Relaxed structures from a DFT study of interstitial H in amorphous InGaZnO4

They can include metastable forms and reference structures, such as a clean host or a free molecule. Learned potentials proposed many of the starting structures, and made any amorphous part.

A periodic cell (24 Ga, 1 H, 24 In, 96 O and 24 Zn atoms, charge +1), relaxed in r2SCAN:
169
Lattice="12.747 0 0 0 12.747 0 0 0 12.747" pbc="T T T"
O 2.945 4.445 0.018
In 7.087 10.141 0.109
In 9.112 1.583 0.17
O 3.827 7.276 0.16
O 6.529 8.131 0.232
O 8.291 12.171 0.221
O 9.764 3.546 0.274
O 10.415 6.864 0.326
O 11.049 0.281 0.55
Zn 4.945 2.055 0.597
Ga 10.146 11.308 0.627
In 3.269 11.629 0.619
O 6.756 5.403 0.722
O 9.09 9.578 0.719
In 0.179 3.209 0.838
O 1.056 6.62 1.116
O 12.015 10.493 1.229
O 1.367 12.587 1.167
Zn 3.411 8.777 1.405
O 3.868 0.738 1.521
Zn 7.032 7.022 1.684
Zn 3.398 4.072 1.828
O 8.25 1.697 2.133
Zn 10.082 3.991 2.109
O 1.806 2.956 2.17
O 5.066 3.152 2.244
Ga 10.337 6.932 2.15
Zn 12.274 12.44 2.17
O 11.555 2.678 2.338
Zn 6.596 4.275 2.271
O 6.98 10.325 2.302
Ga 2.149 1.11 2.376
O 3.803 10.48 2.406
In 7.78 12.459 2.431
O 9.626 11.454 2.537
O 11.283 5.476 2.678
O 8.557 7.234 2.794
O 10.903 8.485 2.942
In 8.903 9.383 2.884
Ga 12.277 9.667 2.923
O 3.403 7.788 3.041
O 8.355 4.379 3.069
In 1.454 6.899 3.126
O 6.165 6.077 3.309
Ga 5.43 10.628 3.276
Zn 5.074 1.53 3.357
O 2.99 5.195 3.411
O 0.555 0.914 3.464
O 1.105 8.97 3.515
O 5.92 12.43 3.57
Ga 4.425 6.43 3.754
O 11.983 11.221 3.853
O 3.203 1.488 4.005
Ga 11.892 2.211 4.112
In 8.41 2.5 4.163
Zn 2.888 9.711 4.169
Ga 8.02 5.885 4.314
In 2.321 3.432 4.542
O 8.36 0.275 4.568
In 10.066 11.749 4.647
In 11.449 5.278 4.747
O 5.088 9.535 4.681
O 10.305 3.323 4.775
O 6.419 2.005 4.879
O 0.516 6.406 4.915
O 8.974 9.847 4.892
Zn 0.4 12.37 4.907
O 0.286 3.494 5.023
O 2.317 11.511 5.029
O 11.242 0.804 5.138
O 9.707 6.382 5.07
Ga 6.643 0.163 5.406
Ga 3.233 0.318 5.456
O 4.424 6.946 5.495
O 7.643 4.469 5.636
O 3.927 3.707 5.797
O 7.348 7.203 5.84
Ga 5.739 8.233 5.826
O 4.86 12.525 6.046
In 9.507 8.201 6.119
O 11.566 8.953 6.141
Zn 5.806 3.279 6.234
In 0.543 7.876 6.356
O 2.274 1.345 6.646
Zn 9.571 3.887 6.602
Zn 3.752 5.546 6.591
O 2.215 9.091 6.636
O 10.161 11.69 6.761
O 0.166 12.062 6.823
O 11.45 4.925 6.903
Zn 1.827 10.925 6.869
Ga 0.223 3.846 7.042
Ga 7.287 5.674 7.112
O 7.169 12.294 7.142
O 1.929 4.546 7.16
Zn 11.729 10.542 7.151
In 10.917 0.868 7.29
O 5.602 4.953 7.418
O 9.352 2.156 7.545
O 5.54 8.853 7.525
O 12.571 2.152 7.617
Ga 8.627 11.378 7.739
O 5.124 1.997 7.838
O 8.464 9.532 7.846
In 3.24 2.889 7.869
Ga 1.064 0.657 7.994
O 10.148 7.228 8.033
O 8.656 4.781 8.118
In 5.274 12.622 8.106
O 3.388 6.831 8.212
In 3.626 8.949 8.278
O 0.295 7.143 8.378
O 2.175 11.951 8.483
Ga 11.538 5.937 8.557
H 6.01 2.691 8.804
O 7.005 6.836 8.767
Zn 10.013 8.965 8.963
O 11.676 9.963 9.05
O 0.098 4.479 9.062
In 1.826 5.685 9.136
O 4.619 10.797 9.108
O 12.01 0.349 9.248
In 5.083 5.975 9.188
In 6.843 8.942 9.223
O 1.87 1.88 9.319
O 9.459 11.884 9.309
In 8.766 2.884 9.402
O 3.522 4.388 9.457
O 6.605 3.033 9.578
In 8.849 6.298 9.633
Zn 0.242 8.56 9.781
O 2.095 9.408 9.767
In 12.597 2.514 9.937
O 5.948 0.154 10.127
Ga 11.287 11.546 10.057
Ga 1.967 11.245 10.154
O 10.818 5.912 10.31
O 10.647 2.953 10.381
O 4.934 8.008 10.39
O 8.83 8.282 10.41
O 6.976 10.473 10.705
Ga 5.147 11.362 10.799
Zn 8.266 12.089 10.798
O 8.3 1.346 10.938
Ga 6.335 1.762 10.906
O 8.534 4.642 10.933
Zn 2.633 1.358 11.044
O 1.906 6.742 10.974
O 0.358 11.404 11.115
Zn 4.028 3.985 11.248
O 5.583 5.384 11.178
O 3.154 12.177 11.228
Zn 3.008 8.451 11.258
O 4.379 2.104 11.465
Ga 10.519 4.423 11.534
O 12.286 8.371 11.592
O 10.423 10.802 11.553
O 0.753 1.943 11.872
Ga 7.092 4.439 12.011
Ga 5.431 7.092 11.995
In 10.181 8.631 11.954
O 12.285 4.63 12.264
Zn 0.082 0.174 12.351
O 6.68 2.691 12.518
Zn 12.308 6.571 12.496
Zn 0.416 9.893 12.535
O 5.173 11.032 12.599
Ga 2.345 6.144 12.652
O 2.366 9.693 12.74

A periodic cell (24 Ga, 1 H, 24 In, 96 O and 24 Zn atoms, charge +1), relaxed in HSE06:
169
Lattice="12.747 0 0 0 12.747 0 0 0 12.747" pbc="T T T"
O 3.002 4.465 0.03
O 2.359 9.708 0.004
O 3.819 7.297 0.135
In 7.081 10.139 0.105
In 9.139 1.57 0.171
O 6.516 8.138 0.236
O 8.289 12.161 0.217
O 9.778 3.528 0.267
O 10.425 6.89 0.346
O 11.037 0.281 0.544
Zn 4.927 2.055 0.588
Ga 10.139 11.307 0.62
In 3.273 11.63 0.61
O 6.794 5.398 0.723
O 9.082 9.58 0.714
In 0.16 3.193 0.829
O 1.076 6.601 1.132
O 12.008 10.504 1.231
O 1.368 12.589 1.16
Zn 3.405 8.777 1.404
O 3.859 0.728 1.523
Zn 7.031 7.018 1.681
Zn 3.381 4.064 1.851
O 8.267 1.677 2.12
O 1.791 2.944 2.131
Zn 10.076 3.995 2.103
O 5.062 3.142 2.236
Ga 10.323 6.942 2.164
Zn 12.277 12.432 2.166
O 11.556 2.684 2.339
Zn 6.586 4.279 2.264
O 6.987 10.332 2.296
Ga 2.144 1.116 2.367
O 3.825 10.48 2.399
In 7.789 12.453 2.424
O 9.623 11.451 2.536
O 11.252 5.483 2.697
O 8.549 7.249 2.8
O 10.896 8.496 2.939
In 8.904 9.391 2.879
Ga 12.267 9.673 2.916
O 3.4 7.766 3.03
O 8.344 4.365 3.085
In 1.457 6.905 3.136
O 6.156 6.071 3.312
Ga 5.447 10.627 3.28
Zn 5.072 1.533 3.361
O 2.983 5.183 3.443
O 0.553 0.912 3.455
O 1.112 8.982 3.459
O 5.936 12.43 3.564
Ga 4.421 6.426 3.766
O 11.976 11.217 3.857
O 3.194 1.503 4.008
Ga 11.898 2.216 4.108
In 8.423 2.482 4.138
Zn 2.866 9.758 4.109
Ga 8.01 5.876 4.322
O 8.368 0.274 4.557
In 2.331 3.433 4.58
In 10.065 11.748 4.645
O 5.111 9.533 4.676
O 10.299 3.318 4.776
In 11.437 5.281 4.752
O 6.441 2.01 4.874
O 0.488 6.441 4.906
O 8.999 9.84 4.883
Zn 0.395 12.373 4.901
O 0.298 3.491 5.021
O 2.328 11.52 5.031
O 11.241 0.808 5.129
O 9.698 6.382 5.07
Ga 6.651 0.172 5.396
Ga 3.24 0.328 5.457
O 4.428 6.946 5.499
O 7.637 4.481 5.653
O 3.934 3.702 5.822
Ga 5.736 8.238 5.834
O 7.343 7.208 5.851
O 4.87 12.551 6.044
In 9.517 8.196 6.108
Zn 5.818 3.283 6.241
O 11.567 8.945 6.165
In 0.53 7.866 6.385
Zn 9.552 3.885 6.602
Zn 3.77 5.549 6.611
O 2.283 1.343 6.652
O 2.179 9.083 6.698
O 10.154 11.708 6.758
O 0.167 12.061 6.811
O 11.459 4.922 6.898
Zn 1.83 10.928 6.864
Ga 0.225 3.842 7.047
Ga 7.29 5.685 7.124
O 7.174 12.292 7.129
O 1.931 4.532 7.162
Zn 11.716 10.553 7.153
In 10.919 0.878 7.273
O 5.609 4.969 7.439
O 5.528 8.848 7.538
O 12.573 2.146 7.608
O 9.369 2.162 7.568
Ga 8.629 11.377 7.737
O 8.46 9.534 7.841
O 5.119 1.992 7.852
In 3.243 2.884 7.879
Ga 1.061 0.653 7.984
O 10.147 7.218 8.025
O 8.653 4.785 8.127
In 5.298 12.63 8.101
O 3.386 6.826 8.232
In 3.622 8.94 8.294
O 0.292 7.127 8.389
O 2.147 11.947 8.488
Ga 11.536 5.926 8.555
H 6.028 2.686 8.807
O 7.012 6.84 8.785
Zn 10.008 8.953 8.954
O 11.668 9.961 9.047
O 0.105 4.467 9.056
In 1.827 5.673 9.143
O 4.605 10.831 9.092
O 11.988 0.345 9.232
In 5.085 5.987 9.194
In 6.854 8.933 9.211
O 1.861 1.878 9.31
O 9.441 11.861 9.318
In 8.778 2.887 9.413
O 3.525 4.39 9.454
O 6.625 3.016 9.572
In 8.856 6.292 9.636
Zn 0.238 8.562 9.782
O 2.101 9.409 9.778
In 12.593 2.5 9.919
Ga 11.275 11.54 10.049
O 5.981 0.146 10.133
Ga 1.965 11.245 10.155
O 10.816 5.889 10.298
O 10.658 2.95 10.374
O 4.932 8.014 10.376
O 8.855 8.266 10.415
O 6.963 10.446 10.698
Ga 5.154 11.357 10.784
Zn 8.237 12.101 10.791
Ga 6.341 1.764 10.908
O 8.54 4.64 10.932
Zn 2.629 1.355 11.031
O 8.31 1.358 10.957
O 1.901 6.719 10.98
O 0.355 11.41 11.105
Zn 4.048 3.989 11.243
O 5.596 5.407 11.177
O 3.147 12.177 11.229
Zn 2.982 8.444 11.269
O 4.375 2.1 11.452
Ga 10.53 4.411 11.529
O 12.284 8.372 11.597
O 10.441 10.792 11.558
O 0.73 1.947 11.859
Ga 7.097 4.445 12.007
Ga 5.426 7.118 11.977
In 10.184 8.635 11.96
Zn 0.08 0.173 12.348
O 12.275 4.632 12.287
O 6.656 2.708 12.503
Zn 12.309 6.575 12.528
Zn 0.405 9.907 12.528
O 5.173 11.033 12.582
Ga 2.355 6.138 12.657

A periodic cell (24 Ga, 24 In, 96 O and 24 Zn atoms), relaxed in r2SCAN:
168
Lattice="12.747 0 0 0 12.747 0 0 0 12.747" pbc="T T T"
In 8.606 1.797 0.043
In 7.068 10.13 0.025
O 2.788 4.487 0.053
O 6.572 8.1 0.098
O 8.298 12.364 0.124
O 9.866 3.403 0.192
O 3.813 7.317 0.161
O 10.426 6.949 0.287
Zn 4.958 1.988 0.539
Ga 10.036 11.498 0.514
O 11.251 0.158 0.615
O 6.953 5.226 0.561
O 9.074 9.697 0.629
In 3.294 11.625 0.585
In 0.163 3.17 0.773
O 1.037 6.756 1.089
O 1.454 12.61 1.09
Zn 3.398 8.79 1.395
O 12.335 10.337 1.355
O 3.927 0.713 1.514
Zn 7.094 6.873 1.462
Zn 3.399 4.032 1.802
Zn 10.12 3.95 2.013
O 7.978 1.793 2.128
O 1.802 2.927 2.135
Zn 6.682 4.158 2.1
Ga 10.353 6.939 2.114
Zn 12.381 12.255 2.127
O 5.071 3.145 2.183
O 6.976 10.372 2.216
Ga 2.168 1.094 2.344
O 11.596 2.682 2.316
O 3.796 10.467 2.388
In 7.772 12.508 2.418
O 9.614 11.505 2.464
O 11.3 5.466 2.586
O 8.54 7.265 2.655
In 8.916 9.415 2.785
O 10.89 8.483 2.936
O 8.421 4.393 2.956
O 3.392 7.768 3.023
Ga 12.349 9.565 3.031
In 1.475 6.817 3.114
O 6.197 6.036 3.166
Ga 5.434 10.63 3.223
Zn 5.095 1.543 3.326
O 0.579 0.834 3.425
O 3.021 5.166 3.392
O 5.927 12.422 3.565
Ga 4.481 6.408 3.671
O 1.079 8.823 3.873
O 11.973 11.143 3.895
O 3.218 1.471 3.967
Ga 11.918 2.152 4.06
In 8.365 2.593 4.18
Ga 8.073 5.906 4.163
Zn 2.97 9.613 4.26
O 8.374 0.315 4.528
In 2.321 3.401 4.527
O 5.112 9.503 4.617
In 10.066 11.758 4.597
O 10.336 3.284 4.721
In 11.442 5.229 4.661
O 8.953 9.865 4.807
O 6.41 2.005 4.92
O 0.528 6.285 4.882
O 9.762 6.452 4.9
Zn 0.414 12.319 4.887
O 0.29 3.445 4.981
O 2.343 11.452 5.008
O 11.268 0.774 5.123
Ga 6.654 0.15 5.377
Ga 3.211 0.288 5.407
O 4.491 6.895 5.428
O 7.839 4.508 5.509
O 3.911 3.616 5.806
O 7.381 7.202 5.776
Ga 5.765 8.219 5.788
In 9.526 8.213 6.024
O 4.851 12.537 5.994
In 0.593 7.934 6.14
O 11.564 8.951 6.085
Zn 5.713 3.027 6.404
Zn 3.819 5.486 6.525
O 2.198 1.309 6.566
Zn 9.62 3.895 6.554
O 2.325 9.029 6.624
O 10.137 11.699 6.727
O 11.434 4.92 6.844
O 0.201 11.979 6.788
Zn 1.899 10.864 6.869
Ga 0.215 3.846 6.983
Ga 7.348 5.656 6.972
O 1.929 4.528 7.092
Zn 11.71 10.537 7.096
O 7.147 12.275 7.111
O 5.717 4.826 7.23
In 10.838 0.902 7.251
O 9.262 2.186 7.488
O 5.58 8.903 7.456
O 12.522 2.154 7.562
Ga 8.61 11.357 7.702
In 3.147 2.804 7.843
O 8.449 9.513 7.779
Ga 0.994 0.608 7.932
O 10.149 7.238 7.95
O 5.026 1.91 7.959
O 8.667 4.822 8.061
In 5.209 12.564 8.056
O 3.602 6.672 8.221
O 0.346 7.16 8.245
In 3.708 8.805 8.321
O 2.206 11.976 8.426
Ga 11.58 5.971 8.48
O 6.95 6.777 8.779
Zn 10.004 8.973 8.887
O 0.131 4.499 8.994
In 1.874 5.708 9.041
O 11.653 9.971 8.997
In 5.249 5.48 9.13
O 4.585 10.797 9.061
O 11.963 0.336 9.165
In 6.834 8.917 9.186
O 1.789 1.824 9.266
In 8.682 3.023 9.33
O 9.415 11.854 9.295
O 3.453 4.265 9.431
In 8.882 6.345 9.581
Zn 0.229 8.557 9.668
O 2.073 9.401 9.663
In 12.56 2.531 9.864
O 6.519 3.579 9.893
Ga 11.273 11.548 10.01
O 5.921 0.179 10.087
Ga 1.997 11.233 10.076
O 10.619 3.027 10.225
O 10.872 5.962 10.232
O 4.86 8.322 10.37
O 8.84 8.327 10.358
Ga 6.091 1.928 10.624
O 6.963 10.513 10.637
Zn 8.063 12.255 10.601
O 8.132 1.479 10.684
Ga 5.113 11.358 10.749
O 1.947 6.75 10.911
Zn 2.569 1.328 10.986
O 8.62 4.754 10.95
O 0.396 11.397 11.034
O 5.359 5.521 11.224
Zn 2.939 8.518 11.215
O 3.175 12.169 11.172
Zn 3.809 4.027 11.283
O 4.273 2.154 11.417
Ga 10.512 4.428 11.464
O 12.306 8.377 11.497
O 10.527 10.823 11.557
Ga 6.943 4.423 11.694
O 0.727 1.944 11.8
Ga 5.325 7.273 11.839
In 10.207 8.7 11.906
O 12.253 4.649 12.243
Zn 0.127 0.136 12.303
O 6.606 2.618 12.419
Zn 12.286 6.591 12.426
Zn 0.434 9.871 12.48
Ga 2.316 6.225 12.634
O 5.193 11.057 12.558
O 2.4 9.715 12.694

A periodic cell (24 Ga, 1 H, 24 In, 96 O and 24 Zn atoms, charge -1), relaxed in r2SCAN:
169
Lattice="12.747 0 0 0 12.747 0 0 0 12.747" pbc="T T T"
In 8.735 1.813 0.138
O 6.832 2.914 0.106
O 10.049 3.434 0.202
O 3.791 7.011 0.218
In 7.046 10.141 0.198
O 6.775 5.729 0.329
O 10.401 6.929 0.274
O 8.261 12.267 0.257
Zn 5.088 2.024 0.56
O 5.975 8.351 0.593
Ga 10.013 11.498 0.576
O 11.288 0.105 0.684
In 0.047 3.123 0.744
O 9.062 9.624 0.694
In 3.349 11.591 0.697
O 0.946 6.854 1.041
O 1.521 12.581 1.128
Zn 3.891 8.652 1.374
O 12.503 10.275 1.405
O 3.964 0.781 1.607
Zn 3.279 3.987 1.67
Zn 6.898 7.127 1.746
Zn 6.663 4.299 1.815
O 1.704 2.882 2.034
Zn 10.082 3.974 2.046
O 5.02 3.291 2.117
Ga 10.322 6.938 2.097
O 8.268 1.704 2.188
Zn 12.444 12.194 2.156
Ga 2.173 1.136 2.372
O 11.526 2.675 2.361
O 3.885 10.406 2.434
O 7.031 10.382 2.39
O 9.659 11.464 2.528
In 7.794 12.482 2.495
O 11.244 5.47 2.614
O 8.537 7.282 2.707
O 8.313 4.413 2.885
In 8.963 9.409 2.866
In 1.466 6.927 3.041
O 10.924 8.446 2.963
O 2.723 5.239 3.072
O 3.472 7.748 3.069
Ga 12.371 9.549 3.082
O 6.155 6.086 3.242
Zn 5.043 1.651 3.279
Ga 5.46 10.692 3.335
O 0.587 0.811 3.433
O 5.907 12.488 3.603
Ga 4.376 6.2 3.845
O 11.988 11.123 3.947
O 1.101 8.843 3.954
O 3.189 1.68 4.055
Ga 11.95 2.125 4.053
In 8.375 2.595 4.132
Ga 7.958 5.881 4.181
Zn 3.069 9.494 4.239
In 2.338 3.682 4.534
O 8.363 0.293 4.608
In 11.416 5.23 4.681
In 10.077 11.754 4.65
O 6.407 2.063 4.774
O 10.237 3.324 4.804
O 5.139 9.677 4.803
O 0.254 3.445 4.941
O 4.244 4.553 4.906
O 0.515 6.297 4.851
O 8.982 9.85 4.88
Zn 0.448 12.314 4.904
O 9.652 6.347 4.982
O 2.401 11.541 4.991
O 11.261 0.786 5.13
Ga 6.628 0.243 5.404
Ga 3.218 0.401 5.424
O 7.533 4.525 5.511
O 4.36 7.14 5.486
Zn 5.713 3.62 5.794
O 7.34 7.24 5.841
Ga 5.753 8.281 5.856
In 0.58 7.941 6.104
In 9.482 8.163 6.061
O 11.534 8.925 6.114
O 4.86 12.71 6.09
H 4.558 2.695 6.607
Zn 9.641 3.832 6.649
Zn 3.79 5.649 6.577
O 2.27 9.092 6.6
O 2.197 1.263 6.669
O 2.127 4.268 6.721
O 11.489 4.88 6.843
Zn 1.889 10.933 6.802
O 10.141 11.682 6.778
O 0.174 11.985 6.811
Ga 0.296 3.783 6.931
Ga 7.285 5.689 7.069
Zn 11.713 10.505 7.134
O 7.133 12.235 7.136
In 10.891 0.868 7.265
O 5.567 5.034 7.375
O 9.288 2.104 7.553
O 12.551 2.123 7.585
O 5.552 8.868 7.591
Ga 8.604 11.316 7.738
O 8.422 9.473 7.826
In 3.246 2.725 7.906
O 10.154 7.205 7.948
Ga 1.024 0.557 8.014
O 8.626 4.754 8.043
In 5.23 12.295 8.094
O 3.412 6.805 8.233
O 0.354 7.175 8.246
In 3.604 8.912 8.242
Ga 11.615 5.963 8.428
O 2.19 11.864 8.482
O 4.547 1.365 8.786
O 0.274 4.467 8.849
O 7.039 6.78 8.797
Zn 10.004 8.944 8.907
O 11.665 9.936 9.037
In 1.837 5.76 9.149
O 11.97 0.289 9.211
In 5.105 5.921 9.212
O 1.78 1.798 9.337
In 6.858 8.859 9.321
O 4.612 10.681 9.264
In 8.74 2.834 9.437
O 3.421 4.324 9.352
O 9.39 11.706 9.359
In 8.939 6.275 9.574
Zn 0.278 8.558 9.723
O 2.164 9.325 9.772
In 12.596 2.509 9.871
O 6.696 3.208 9.987
Ga 11.259 11.511 10.05
O 10.72 3.189 10.095
O 6.242 0.054 10.225
Ga 5.606 1.787 10.203
O 10.951 5.969 10.199
Ga 2.074 11.165 10.169
O 8.884 8.258 10.398
O 5.065 7.839 10.534
O 6.93 10.347 10.815
Zn 8.149 12.247 10.752
O 8.729 1.34 10.91
Ga 5.211 11.385 10.901
O 8.641 4.734 10.978
O 1.911 6.776 10.953
Zn 2.545 1.274 11.057
O 0.462 11.302 11.105
Zn 3.728 3.99 11.21
O 5.326 5.203 11.152
O 3.241 12.157 11.237
Zn 3.183 8.364 11.261
Ga 10.573 4.456 11.448
O 4.288 2.134 11.52
O 12.32 8.399 11.534
Ga 6.956 4.313 11.631
O 10.52 10.834 11.624
O 0.668 1.865 11.821
In 10.228 8.721 11.936
O 12.338 4.662 12.178
Ga 5.47 6.864 12.183
Zn 0.149 0.036 12.34
Zn 12.257 6.6 12.404
Zn 0.655 9.72 12.574
O 2.591 4.37 12.662
Ga 2.198 6.138 12.662
O 2.647 9.618 12.704
O 5.305 11.299 12.725

A periodic cell (24 Ga, 1 H, 24 In, 96 O and 24 Zn atoms, charge -1), relaxed in HSE06:
169
Lattice="12.747 0 0 0 12.747 0 0 0 12.747" pbc="T T T"
In 8.699 1.827 0.136
O 6.815 2.922 0.095
O 9.995 3.445 0.206
O 3.794 7.017 0.196
In 7.035 10.134 0.192
O 6.76 5.725 0.324
O 10.401 6.965 0.299
O 8.26 12.282 0.258
Zn 5.066 2.025 0.555
O 5.983 8.345 0.59
Ga 10 11.513 0.566
O 11.305 0.08 0.692
In 0.053 3.105 0.73
O 9.051 9.644 0.683
In 3.358 11.579 0.693
O 0.962 6.821 1.064
O 1.544 12.575 1.116
Zn 3.897 8.643 1.368
O 12.56 10.259 1.433
O 3.974 0.763 1.62
Zn 3.261 3.993 1.689
Zn 6.901 7.11 1.745
Zn 6.662 4.286 1.799
O 1.706 2.854 1.983
Zn 10.089 3.984 2.042
O 5.012 3.285 2.108
Ga 10.311 6.955 2.117
Zn 12.467 12.17 2.149
O 8.24 1.698 2.181
Ga 2.184 1.129 2.36
O 11.541 2.686 2.35
O 3.904 10.399 2.432
O 7.034 10.393 2.381
O 9.654 11.468 2.526
In 7.8 12.479 2.496
O 11.218 5.485 2.635
O 8.532 7.304 2.71
O 8.3 4.409 2.89
In 8.963 9.423 2.857
O 10.918 8.468 2.96
O 2.705 5.217 3.114
In 1.468 6.908 3.06
O 3.469 7.718 3.056
Ga 12.38 9.543 3.099
Zn 5.044 1.659 3.287
O 6.156 6.093 3.258
Ga 5.473 10.694 3.339
O 0.6 0.805 3.421
O 5.923 12.485 3.61
Ga 4.381 6.195 3.862
Ga 11.977 2.121 4.031
O 1.111 8.828 3.959
O 11.986 11.118 3.953
O 3.186 1.693 4.062
In 8.38 2.587 4.11
Ga 7.952 5.874 4.185
Zn 3.08 9.481 4.198
O 8.371 0.295 4.598
In 2.355 3.675 4.578
In 10.081 11.759 4.643
In 11.399 5.227 4.688
O 6.425 2.07 4.777
O 10.217 3.332 4.797
O 5.144 9.666 4.794
O 0.262 3.439 4.936
O 4.254 4.559 4.921
O 0.48 6.316 4.854
O 9.003 9.85 4.869
Zn 0.455 12.31 4.894
O 9.644 6.358 4.974
O 2.41 11.559 4.996
O 11.26 0.797 5.109
Ga 6.638 0.254 5.399
Ga 3.227 0.413 5.431
O 7.54 4.541 5.53
O 4.353 7.147 5.489
Zn 5.729 3.631 5.805
O 7.337 7.252 5.86
Ga 5.749 8.281 5.867
In 9.489 8.165 6.046
In 0.569 7.938 6.118
O 11.534 8.924 6.132
O 4.87 12.723 6.09
H 4.545 2.704 6.618
Zn 9.613 3.836 6.642
Zn 3.804 5.654 6.592
O 2.234 9.089 6.646
O 2.209 1.262 6.682
O 2.123 4.256 6.72
O 11.488 4.873 6.839
Zn 1.891 10.941 6.792
O 10.135 11.704 6.77
O 0.172 11.991 6.799
Ga 0.292 3.779 6.928
Ga 7.29 5.706 7.081
Zn 11.702 10.519 7.134
O 7.137 12.244 7.131
In 10.897 0.88 7.239
O 5.574 5.057 7.394
O 9.31 2.111 7.571
O 12.552 2.117 7.579
O 5.537 8.852 7.605
Ga 8.607 11.327 7.735
O 8.418 9.489 7.827
In 3.242 2.724 7.92
O 10.147 7.199 7.937
Ga 1.02 0.551 8.01
O 8.622 4.762 8.053
In 5.243 12.311 8.086
O 3.401 6.805 8.248
In 3.594 8.907 8.246
O 0.346 7.163 8.253
Ga 11.609 5.956 8.421
O 2.163 11.856 8.485
O 4.557 1.369 8.782
O 0.278 4.458 8.841
O 7.048 6.791 8.814
Zn 10 8.934 8.895
O 11.656 9.938 9.034
O 11.963 0.284 9.197
In 1.829 5.755 9.157
In 5.104 5.95 9.212
O 4.603 10.707 9.237
O 1.773 1.794 9.331
O 3.409 4.328 9.347
In 6.87 8.858 9.31
In 8.754 2.834 9.443
O 9.382 11.708 9.359
In 8.945 6.276 9.576
Zn 0.274 8.559 9.729
O 2.173 9.323 9.778
In 12.591 2.494 9.854
O 6.712 3.191 9.988
Ga 11.245 11.51 10.037
O 10.726 3.162 10.12
O 6.24 0.049 10.222
Ga 5.614 1.782 10.201
O 10.943 5.939 10.182
Ga 2.074 11.161 10.168
O 8.908 8.252 10.399
O 5.068 7.835 10.533
Zn 8.147 12.261 10.75
O 6.913 10.325 10.808
O 8.718 1.353 10.918
Ga 5.211 11.376 10.882
Zn 2.548 1.267 11.044
O 8.64 4.739 10.971
O 1.903 6.763 10.956
O 5.345 5.209 11.128
O 0.469 11.296 11.104
Zn 3.749 3.998 11.202
O 3.24 12.15 11.234
Zn 3.182 8.354 11.262
O 4.29 2.134 11.508
Ga 10.567 4.441 11.452
O 12.313 8.396 11.542
Ga 6.959 4.312 11.616
O 10.524 10.839 11.622
O 0.653 1.863 11.806
In 10.228 8.733 11.941
O 12.306 4.66 12.217
Ga 5.474 6.866 12.176
Zn 0.156 0.029 12.338
Zn 12.247 6.604 12.451
Zn 0.66 9.724 12.57
O 2.624 4.383 12.662
Ga 2.204 6.137 12.661
O 2.658 9.618 12.707
O 5.301 11.285 12.705
